Relaxed crystal structures

Bi2TeSe2 (R-3m), relaxed in r2SCAN:
{"group": "R-3m", "cell": {"a": 4.256, "c": 30.812}, "sites": [["Bi", "6c", 0, 0, 0.4025], ["Te", "3a", 0, 0, 0], ["Se", "6c", 0, 0, 0.2158]]}

BiSbTe2Se (R3m), relaxed in r2SCAN:
{"group": "R3m", "cell": {"a": 4.273, "c": 31.678}, "sites": [["Bi", "3a", 0, 0, 0.3944], ["Sb", "3a", 0, 0, 0.6122], ["Se", "3a", 0, 0, 0.0019], ["Te", "3a", 0, 0, 0.7839], ["Te", "3a", 0, 0, 0.2253]]}

BiSbTeSe2 (R3m), relaxed in r2SCAN:
{"group": "R3m", "cell": {"a": 4.195, "c": 30.699}, "sites": [["Bi", "3a", 0, 0, 0.4035], ["Sb", "3a", 0, 0, 0.5998], ["Te", "3a", 0, 0, -0.0004], ["Se", "3a", 0, 0, 0.7868], ["Se", "3a", 0, 0, 0.2193]]}

Bi2TeSe2 (P-3m1), relaxed in r2SCAN:
{"group": "P-3m1", "cell": {"a": 4.254, "c": 10.446}, "sites": [["Te", "1a", 0, 0, 0], ["Bi", "2d", "1/3", "2/3", 0.2041], ["Se", "2d", "1/3", "2/3", 0.6532]]}

Bi2OSe2 (P4/nmm), relaxed in r2SCAN:
{"group": "P4/nmm", "origin": 2, "cell": {"a": 4.052, "c": 14.811}, "sites": [["O", "2a", 0.75, 0.25, 0], ["Bi", "2c", 0.25, 0.25, 0.0824], ["Bi", "2c", 0.25, 0.25, 0.6385], ["Se", "2c", 0.25, 0.25, 0.3994], ["Se", "2c", 0.25, 0.25, 0.817]]}

Bi2OS2 (P4/nmm), relaxed in r2SCAN:
{"group": "P4/nmm", "origin": 2, "cell": {"a": 3.96, "c": 14.065}, "sites": [["O", "2a", 0.75, 0.25, 0], ["Bi", "2c", 0.25, 0.25, 0.0888], ["Bi", "2c", 0.25, 0.25, 0.6347], ["S", "2c", 0.25, 0.25, 0.3923], ["S", "2c", 0.25, 0.25, 0.813]]}
